Relaxed structures: amorphous As48Sb11.5Se40.5

A learned potential made each cell by melting and quenching, and set its density. DFT then relaxed only the atoms.

A cell of the glass (As39Sb9Se33), relaxed in r2SCAN-D3:
81
Lattice="13.3926 0 0 0 13.3926 0 0 0 13.3926" pbc="T T T"
Se 3.28 10.247 0.08
Se 12.509 9.723 0.299
Se 3.781 1.483 0.524
Sb 3.238 4.044 0.464
As 6.918 9.668 0.64
As 7.473 12.12 0.639
Se 7.591 2.165 1.292
As 13.005 2.913 1.285
As 4.38 7.683 1.603
Se 13.312 0.553 1.821
Sb 9.807 4.606 1.822
Se 11.764 6.292 2.099
Se 7.941 6.571 2.097
As 5.48 1.184 2.173
Se 5.733 5.584 2.153
Sb 1.167 9.959 2.515
As 2.161 7.406 2.85
Se 1.003 3.769 3.061
Se 8.804 9.803 3.301
As 4.845 11.142 3.401
Se 4.517 2.875 3.541
As 5.108 8.673 3.76
As 12.301 9.283 3.84
Sb 1.138 1.295 3.973
As 10.543 1.717 4.268
Se 10.262 4.115 4.334
As 11.792 11.689 4.345
Se 2.709 11.38 4.432
As 8.094 12.86 4.384
As 6.518 3.401 4.772
Sb 7.588 8.085 4.832
As 3.122 8.062 5.09
As 9.521 11.074 5.202
As 3.422 5.63 5.547
As 5.997 11.917 5.513
Se 12.486 1.454 5.666
Se 9.004 1.036 6.042
As 5.843 5.516 5.962
As 12.876 9.054 6.256
Se 10.632 7.962 6.557
Se 6.56 9.863 6.584
Se 12.711 11.428 6.573
As 6.074 1.911 6.693
Se 3.677 2.549 6.811
As 2.186 0.808 7.519
Se 0.611 4.516 7.531
As 8.763 5.165 7.528
As 2.75 5.578 7.946
Se 10.581 3.68 8.142
Sb 6.332 4.132 8.269
As 1.869 7.942 8.351
As 9.305 8.872 8.361
As 3.607 12.708 8.897
Sb 12.445 0.933 9.448
As 8.842 6.65 9.51
Se 13.218 7.354 9.501
Se 5.023 1.078 9.732
As 1.538 1.929 9.654
Se 6.457 7.01 9.739
As 0.333 4.967 9.871
Se 3.475 8.388 10.095
Se 10.807 9.783 10.054
As 6.663 12.749 10.212
As 11.28 4.418 10.322
Se 0.049 12.192 10.531
As 2.215 13.259 10.925
As 8.521 0.782 11.013
As 8.77 10.514 11.103
Se 4.274 4.493 11.438
Se 11.499 2.333 11.496
Se 8.049 4.355 11.75
Sb 1.539 9.164 11.779
As 6.134 5.906 11.968
As 5.299 9.988 12.153
As 6.947 2.29 12.368
As 5.607 12.403 12.387
As 9.436 12.428 12.58
Se 1.013 3.275 12.731
Se 8.715 8.776 12.758
Se 1.326 6.864 12.989
Sb 12.123 7.286 13.106

A cell of the glass (As39Sb9Se33), relaxed in r2SCAN-D3:
81
Lattice="13.3926 0 0 0 13.3926 0 0 0 13.3926" pbc="T T T"
As 7.519 1.607 0.951
As 8.306 12.613 0.968
Se 9.824 2.346 1.092
Se 4.553 8.213 1.202
As 12.646 11.048 1.223
As 10.655 0.06 1.301
Sb 7.144 8.668 1.539
As 3.521 4.656 1.584
Se 0.834 12.851 1.602
Sb 12.858 5.836 1.797
As 1.251 3.745 1.882
Se 0.375 9.281 2.374
As 6.034 10.76 2.778
Se 10.068 9.5 3.036
Sb 2.228 11.072 2.954
As 10.566 5.371 3.197
As 7.583 12.573 3.324
Se 4.664 3.554 3.375
Se 11.134 13.034 3.631
Se 4.122 0.033 3.676
Se 7.01 7.335 3.787
As 0.986 2.375 3.928
Se 8.102 2.995 4.06
As 10.495 3.111 4.313
As 9.489 11.471 4.336
Sb 4.014 6.479 4.527
Se 1.346 6.324 4.605
As 3.299 2.018 4.686
As 6.17 9.394 4.864
Se 11.417 6.65 5.031
Se 3.773 9.036 5.022
As 9.956 8.514 5.293
Se 1.319 11.617 5.357
As 0.462 4.295 5.553
Sb 3.745 12.102 6.09
As 7.657 3.508 6.401
Se 11.838 9.624 6.381
As 9.007 0.155 6.554
Se 12.657 1.231 6.729
As 10.112 3.8 6.717
Se 4.751 6.371 7.042
Sb 4.264 3.827 7.27
Se 7.137 1.359 7.386
Se 1.661 4.023 7.61
Se 3.286 0.51 7.758
As 10.546 1.638 7.813
Se 6.694 10.841 7.968
As 9.006 11.59 8.127
As 9.537 7.518 8.394
As 11.528 9.045 8.724
Se 13.127 7.207 8.909
Se 3.237 10.013 8.996
Sb 0.487 1.11 9.061
Se 12.408 12.306 9.238
Sb 2.251 7.625 9.513
As 8.115 4.627 9.627
Se 4.698 3.127 9.744
As 6.553 6.556 9.896
As 10.295 5.768 9.976
Se 12.138 2.692 10.32
As 8.212 8.368 10.319
As 8.494 12.696 10.29
As 6.413 11.269 10.353
As 2.629 11.775 10.557
As 4.746 13.104 10.587
As 3.994 4.756 11.369
Sb 0.341 4.378 11.487
Se 9.848 11.1 11.512
As 11.894 12.365 11.581
Se 9.708 7.222 11.824
Se 7.092 1.957 11.979
As 7.976 4.184 12.046
Se 2.097 7.838 12.116
As 6.077 5.811 12.205
As 4.32 8.812 12.282
Se 13.109 10.414 12.311
As 3.156 10.915 12.874
Se 4.918 12.574 13.012
Se 11.758 4.8 13.085
As 1.341 2.476 13.158
As 3.815 2.974 13.153

A cell of the glass (As38Sb10Se32), relaxed in r2SCAN-D3:
80
Lattice="13.3431 0 0 0 13.3431 0 0 0 13.3431" pbc="T T T"
Se 2.824 7.704 0.059
Se 11.375 2.915 0.436
As 4.415 4.404 0.487
Sb 10.151 10.557 0.466
As 9.445 4.332 0.593
As 6.656 10.069 1.084
As 10.915 6.245 1.196
Sb 10.419 0.812 1.629
Sb 0.961 2.026 1.8
Se 3.286 0.697 1.92
As 3.394 6.238 1.86
Se 9.16 7.731 2.022
As 12.871 13.136 2.097
Se 1.171 5.474 2.264
Se 8.404 11.374 2.253
Se 12.688 9.057 2.746
Sb 1.538 10.512 2.82
Se 6.494 1.658 2.93
As 4.215 2.212 3.5
Se 11.251 5.303 3.451
As 7.655 3.511 4.027
Se 5.153 11.179 3.987
As 9.21 6.464 4.1
Sb 0.465 7.196 4.173
Se 2.678 8.606 4.205
Se 0.692 2.303 4.502
As 12.885 0.183 4.555
Se 9.717 2.569 4.807
As 6.53 9.469 5.007
Sb 10.179 10.341 5.008
Se 1.148 11.762 5.033
As 7.643 12.938 5.181
Se 3.791 0.946 5.557
Se 9.89 7.885 5.885
As 5.314 12.556 5.997
As 6.362 3.527 6.147
Sb 4.594 6.581 6.062
As 9.17 0.996 6.548
As 8.015 10.868 6.494
Se 6.895 5.737 6.891
Se 11.779 11.244 6.866
Se 5.228 8.921 6.967
As 2.636 3.708 7.151
Se 12.766 5.557 7.602
Se 12.964 1.444 7.744
As 7.914 2.629 7.857
Se 3.049 5.885 8.082
As 12.6 7.954 8.097
As 10.533 5.237 8.409
As 10.31 12.12 8.531
As 6.239 1.026 8.692
As 4.314 2.549 8.667
As 1.052 2.915 9.044
As 10.461 7.594 9.284
Se 1.502 10.715 9.401
As 11.768 0.484 9.629
As 2.637 1.088 9.612
Sb 1.085 8.235 10.075
Sb 4.999 10.75 10.093
Se 10.899 10.532 10.268
As 11.096 3.904 10.44
As 5.276 4.024 10.399
Se 4.941 8.148 10.395
Sb 13.098 11.904 11.023
As 6.181 1.742 11.102
As 7.311 11.58 11.303
Se 8.508 2.184 11.41
As 8.942 4.568 11.494
Se 12.655 5.331 11.531
As 3.182 4.211 11.677
As 11.169 7.183 11.677
As 3.015 1.696 11.963
Se 12.902 8.708 12.175
Se 3.832 11.597 12.248
Se 0.674 1.466 12.258
As 8.07 9.513 12.427
Se 10.305 12.904 12.7
As 5.088 8.15 12.779
Se 6.125 5.975 13.307
As 5.944 12.196 13.314

A cell of the glass (As39Sb9Se33), relaxed in r2SCAN-D3:
81
Lattice="13.3926 0 0 0 13.3926 0 0 0 13.3926" pbc="T T T"
Se 7.131 4.245 0.026
Sb 8.693 12.309 0.167
Sb 11.899 10.167 0.812
Sb 3.686 0.183 1.087
As 1.078 10.746 1.451
As 12.887 0.609 1.782
Se 3.376 4.631 1.804
Se 5.06 11.472 1.79
Se 10.761 1.725 2.118
As 11.844 3.907 2.063
As 9.956 5.643 2.142
Se 6.59 1.481 2.282
As 1.428 5.935 2.413
Se 9.35 11.808 2.615
As 12.623 11.77 2.79
Se 11.538 7.218 3.051
Sb 5.967 5.977 3.319
As 2.705 7.894 3.366
As 7.946 3.056 3.549
Se 2.693 13.346 3.473
Sb 7.295 12.887 3.842
As 0.758 1.366 3.863
As 12.278 3.882 4.491
As 1.244 4.731 4.546
Se 8.028 6.879 4.75
As 4.277 2.563 4.776
Se 4.079 6.728 4.949
Se 0.983 8.605 4.86
As 8.868 1.284 5.085
As 11.446 6.158 5.215
As 6.369 3.85 5.264
Se 4.24 10.604 5.491
Se 0.129 13.034 5.452
As 6.526 9.918 5.59
As 5.164 0.588 6.016
As 0.402 6.555 6.014
As 9.858 11.469 6.43
Se 10.181 9.054 6.518
Se 2.993 3.119 6.739
As 7.158 1.847 6.76
As 7.086 6.128 6.763
As 7.473 11.795 6.979
Se 11.309 1.27 7.526
As 0.161 0.446 7.722
As 6.604 8.682 7.749
Se 9.242 3.879 7.757
Sb 3.236 10.256 7.828
As 3.9 1.26 8.042
As 13.006 11.405 8.078
As 9.107 6.187 8.318
Se 4.451 8.043 8.375
As 10.661 11.69 8.786
As 10.353 9.155 8.911
Se 12.574 8.122 9.015
As 5.711 2.529 9.219
As 7.042 10.724 9.169
Se 4.818 11.684 9.319
Sb 10.881 2.875 9.495
As 0.736 4.298 9.783
As 7.211 0.66 9.895
Se 2.967 4.938 9.916
Se 0.531 11.629 10.264
Se 7.788 6.414 10.376
Se 9.126 1.694 10.992
Se 2.415 8.529 11.018
Se 0.688 2.255 11.188
Sb 13.341 9.247 11.216
As 4.424 2.215 11.341
Se 13.039 5.464 11.697
As 5.387 4.494 11.799
As 8.973 5.046 11.977
Se 6.046 0.605 12.09
Se 11.058 11.938 12.515
As 3.105 5.039 12.718
Sb 5.26 10.459 12.746
Se 7.805 9.974 12.813
As 0.789 3.815 13.005
As 2.729 7.507 13.142
Se 1.774 12.33 13.183
Se 5.086 7.902 13.334
Se 9.954 6.77 13.388

A cell of the glass (As39Sb9Se33), relaxed in r2SCAN-D3:
81
Lattice="13.3926 0 0 0 13.3926 0 0 0 13.3926" pbc="T T T"
Se 12.925 2.864 0.066
As 0.389 8.595 0.061
As 13.31 12.592 0.452
As 5.631 5.162 0.589
Se 8.373 1.159 0.811
Se 4.645 8.371 1.066
As 12.24 10.184 1.236
Se 1.94 11.556 1.323
Se 7.635 6.105 1.546
As 12.62 6.855 1.547
As 7.036 8.458 1.463
Sb 10.233 13.044 1.819
Se 5.363 3.249 2.093
As 8.923 2.767 2.526
Se 11.001 8.234 2.58
Sb 3.374 0.014 2.835
As 2.616 5.81 2.81
Se 1.512 1.789 2.911
Se 11.124 1.972 2.946
As 0.591 10.336 3.036
As 3.525 8.088 3.128
As 0.546 6.875 3.65
Se 7.046 9.122 3.756
As 12.679 12.258 3.863
Se 8.519 12.586 3.866
Se 12.627 4.929 4.248
As 6.072 3.95 4.256
As 8.494 1.462 4.659
As 5.687 7.435 4.763
Se 6.029 1.694 5.012
Se 2.941 12.174 5.045
Sb 10.81 10.738 5.095
As 0.642 1.847 5.16
Sb 3.521 4.9 5.157
Se 9.535 6.847 5.378
As 0.754 12.85 5.786
As 2.957 2.348 5.86
As 11.571 5.726 6.285
As 2.533 8.86 6.321
As 7.592 6.274 6.616
As 5.054 8.915 6.629
Se 10.875 3.484 6.721
Se 12.383 9.452 6.829
As 10.768 12.812 6.815
As 2.583 6.478 7.238
Se 8.882 11.967 8.107
Se 2.927 2.6 8.239
Se 4.727 7.088 8.171
As 12.32 11.423 8.213
As 4.157 0.516 8.276
Sb 8.821 3.986 8.355
As 8.146 7.771 8.521
Se 1.943 9.882 8.468
Se 6.334 1.357 8.77
As 10.021 6.282 9.13
As 4.115 10.596 9.363
Sb 0.167 7.007 9.568
As 10.361 10.646 9.568
Se 12.937 4.505 9.976
Se 6.239 4.802 10.03
Se 6.995 10.788 10.266
Se 0.227 1.036 10.372
As 3.346 12.801 10.391
Se 9.811 2.741 10.532
Sb 7.67 13.357 10.532
As 6.959 7.016 10.66
Se 2.441 6.767 10.821
Sb 0.018 11.957 11.267
As 10.652 12.403 11.31
As 9.276 6.539 11.454
Se 12.348 8.405 11.489
Se 3.92 9.674 11.576
Se 5.103 13.233 11.989
Se 2.968 3.358 12.056
Sb 6.759 3.47 12.178
As 9.319 4.229 12.349
As 12.902 4.937 12.32
As 5.836 10.856 12.364
As 1.321 1.597 12.477
As 1.944 5.436 12.731
Se 9.485 11.222 13.009

A cell of the glass (As37Sb9Se31), relaxed in r2SCAN-D3:
77
Lattice="13.1692 0 0 0 13.1692 0 0 0 13.1692" pbc="T T T"
As 10.551 8.487 0.083
As 9.924 10.928 0.337
As 11.472 0.741 0.645
Sb 3.725 3.813 0.604
Se 0.391 1.686 1.436
Se 8.89 7.287 1.439
Se 6.348 4.743 1.542
As 12.491 8.508 1.701
Se 10.144 3.431 1.792
As 5.258 8.211 1.945
As 0.024 10.864 2.031
Se 2.127 6.469 2.54
As 6.736 10.139 2.531
As 2.935 8.731 2.791
Sb 10.419 5.76 2.949
As 3.376 0.597 2.953
Se 3.196 2.988 3.036
Sb 7.994 2.706 3.082
As 5.975 6.23 3.3
Se 5.674 0.255 3.547
As 11.278 11.16 3.591
As 11.252 8.679 3.868
As 5.153 11.165 4.132
As 3.707 5.831 4.318
Se 7.874 9.214 4.42
Se 9.11 0.642 4.467
As 8.578 4.801 4.75
Sb 11.291 1.838 4.918
Se 3.808 8.205 5.005
Se 1.818 11.462 5.105
As 2.289 0.636 5.259
As 0.066 8.243 5.304
As 12.674 11.601 5.641
Se 0.73 4.531 5.732
As 6.875 10.88 5.94
As 12.058 6.09 6.069
Se 5.767 3.737 6.2
Se 9.976 3.652 6.32
Se 4.087 0.367 6.815
Se 12.361 9.711 7.046
As 12.184 0.373 7.088
Se 9.35 7.439 7.077
As 4.009 2.66 7.478
Se 5.832 9.519 7.544
Sb 5.44 5.96 7.599
As 10.122 12.327 7.839
As 1.641 5.161 7.916
As 12.616 6.253 8.534
Sb 8.111 5.721 8.585
Se 9.005 1.077 8.813
Sb 8.616 9.314 8.787
As 11.933 3.88 9.081
Se 1.077 3.268 9.322
As 5.551 2.564 9.416
Se 2.472 11.244 9.402
Se 3.096 7.717 9.789
Se 11.077 9.179 9.946
Se 4.967 4.835 9.965
As 11.3 11.545 9.95
As 1.348 9.37 10.246
Se 7.675 7.525 10.404
Se 5.85 12.806 10.359
Sb 4.7 10.489 10.554
As 4.118 1.188 10.939
As 9.067 0.914 11.214
As 9.181 11.584 11.192
As 11.514 1.403 11.434
Se 11.108 3.872 11.479
Se 0.19 6.48 11.715
Sb 2.943 6.959 12.292
As 1.293 2.672 12.609
As 1.855 9.432 12.765
Se 5.579 7.822 12.862
Se 3.566 11.046 12.891
Se 5.162 1.798 13.026
As 12.952 4.594 13.058
As 12.232 11.646 13.086
